Relaxed surfaces of Zr3Al3C5 (P63/mmc)

Miller indices refer to the conventional cell with roughly a = 3.3 Å, c = 27.6 Å. A slab's termination, or an adsorbate's site, needn't be the most stable one. Unless it was free, the lattice is the bulk crystal's, which may come from another functional.

A (0001) slab with C added as an adsorbate (Al18C31Zr18), relaxed in RPBE with the first 57 atoms held:
67
Lattice="0 5.8429 0 -5.0601 2.9215 0 0 0 40.8188" pbc="T T F"
Al 0 0 6.058
Al -1.687 2.921 6.058
Al -3.373 5.843 6.058
C -3.373 1.948 6.242
C 0 1.948 6.242
C -1.687 4.869 6.242
Al -3.373 1.948 8.242
Al 0 1.948 8.242
Al -1.687 4.869 8.242
C 0 0 9.12
C -1.687 2.921 9.12
C -3.373 5.843 9.12
Zr -1.687 0.974 10.565
Zr -3.373 3.895 10.565
Zr 0 3.895 10.565
C -3.373 1.948 11.824
C 0 1.948 11.824
C -1.687 4.869 11.824
Zr 0 0 13.214
Zr -1.687 2.921 13.214
Zr -3.373 5.843 13.214
C -1.687 0.974 14.605
C -3.373 3.895 14.605
C 0 3.895 14.605
Zr -3.373 1.948 15.863
Zr 0 1.948 15.863
Zr -1.687 4.869 15.863
C 0 0 17.442
C -1.687 2.921 17.442
C -3.373 5.843 17.442
Al -1.687 0.974 18.14
Al -3.373 3.895 18.14
Al 0 3.895 18.14
Al 0 0 20.179
C -1.687 0.974 20.179
Al -1.687 2.921 20.179
C -3.373 3.895 20.179
C 0 3.895 20.179
Al -3.373 5.843 20.179
Al -1.687 0.974 22.218
Al -3.373 3.895 22.218
Al 0 3.895 22.218
C 0 0 22.915
C -1.687 2.921 22.915
C -3.373 5.843 22.915
Zr -3.373 1.948 24.494
Zr 0 1.948 24.494
Zr -1.687 4.869 24.494
C -1.687 0.974 25.753
C -3.373 3.895 25.753
C 0 3.895 25.753
Zr 0 0 27.143
Zr -1.687 2.921 27.143
Zr -3.373 5.843 27.143
C -3.373 1.948 28.533
C 0 1.948 28.533
C -1.687 4.869 28.533
Zr -1.679 0.97 29.798
Zr -3.381 3.891 29.798
Zr 0 3.904 29.798
C -0.001 0 31.18
C -1.687 2.922 31.502
C -3.374 5.843 31.502
Al -3.375 1.949 32.184
Al -0.001 1.947 32.185
Al -1.686 4.87 32.185
C -0.001 0 32.756

A (0001) slab with CO added as an adsorbate (Al24C41OZr24), relaxed in RPBE with the first 44 atoms held:
90
Lattice="6.7468 0 0 -3.3734 5.8429 0 0 0 40.8188" pbc="T T F"
Al 0 0 6.058
Al 3.373 0 6.058
Al -1.687 2.921 6.058
Al 1.687 2.921 6.058
C 0 1.948 6.242
C 3.373 1.948 6.242
C -1.687 4.869 6.242
C 1.687 4.869 6.242
Al 0 1.948 8.242
Al 3.373 1.948 8.242
Al -1.687 4.869 8.242
Al 1.687 4.869 8.242
C 0 0 9.12
C 3.373 0 9.12
C -1.687 2.921 9.12
C 1.687 2.921 9.12
Zr 1.687 0.974 10.565
Zr 5.06 0.974 10.565
Zr 0 3.895 10.565
Zr 3.373 3.895 10.565
C 0 1.948 11.824
C 3.373 1.948 11.824
C -1.687 4.869 11.824
C 1.687 4.869 11.824
Zr 0 0 13.214
Zr 3.373 0 13.214
Zr -1.687 2.921 13.214
Zr 1.687 2.921 13.214
C 1.687 0.974 14.605
C 5.06 0.974 14.605
C 0 3.895 14.605
C 3.373 3.895 14.605
Zr 0 1.948 15.863
Zr 3.373 1.948 15.863
Zr -1.687 4.869 15.863
Zr 1.687 4.869 15.863
C 0 0 17.442
C 3.373 0 17.442
C -1.687 2.921 17.442
C 1.687 2.921 17.442
Al 1.687 0.974 18.14
Al 5.06 0.974 18.14
Al 0 3.895 18.14
Al 3.373 3.895 18.14
Al 0 0 20.18
Al 3.373 0 20.198
C 1.686 0.974 20.178
C 5.061 0.974 20.178
Al -1.686 2.921 20.19
Al 1.686 2.921 20.19
C 0 3.895 20.176
C 3.373 3.895 20.178
Al 1.686 0.974 22.219
Al 5.061 0.974 22.219
Al 0 3.894 22.218
Al 3.373 3.894 22.219
C -1.686 2.922 22.91
C 1.686 2.922 22.91
C 0 5.842 22.903
C 3.373 5.842 22.919
Zr 0 1.944 24.498
Zr 3.373 1.946 24.499
Zr -1.689 4.867 24.495
Zr 1.689 4.867 24.495
C 1.687 0.972 25.748
C 5.06 0.972 25.748
C 0 3.89 25.755
C 3.373 3.897 25.75
Zr 1.688 2.92 27.14
Zr 5.059 2.92 27.14
Zr 0 5.841 27.137
Zr 3.373 5.84 27.139
C 3.373 1.931 28.531
C 0 1.952 28.544
C -1.681 4.868 28.533
C 1.681 4.868 28.533
Zr 1.685 0.973 29.769
Zr 5.061 0.974 29.769
Zr 0 3.897 29.762
Zr 3.373 3.912 29.776
C 3.373 5.833 31.295
C 1.694 2.901 31.419
C 5.053 2.901 31.419
C 0 5.821 31.553
Al 3.373 1.933 32.009
Al 0 2.008 32.083
Al -1.666 4.786 32.137
Al 1.666 4.786 32.137
C 3.373 5.646 32.857
O 0 1.002 33.575
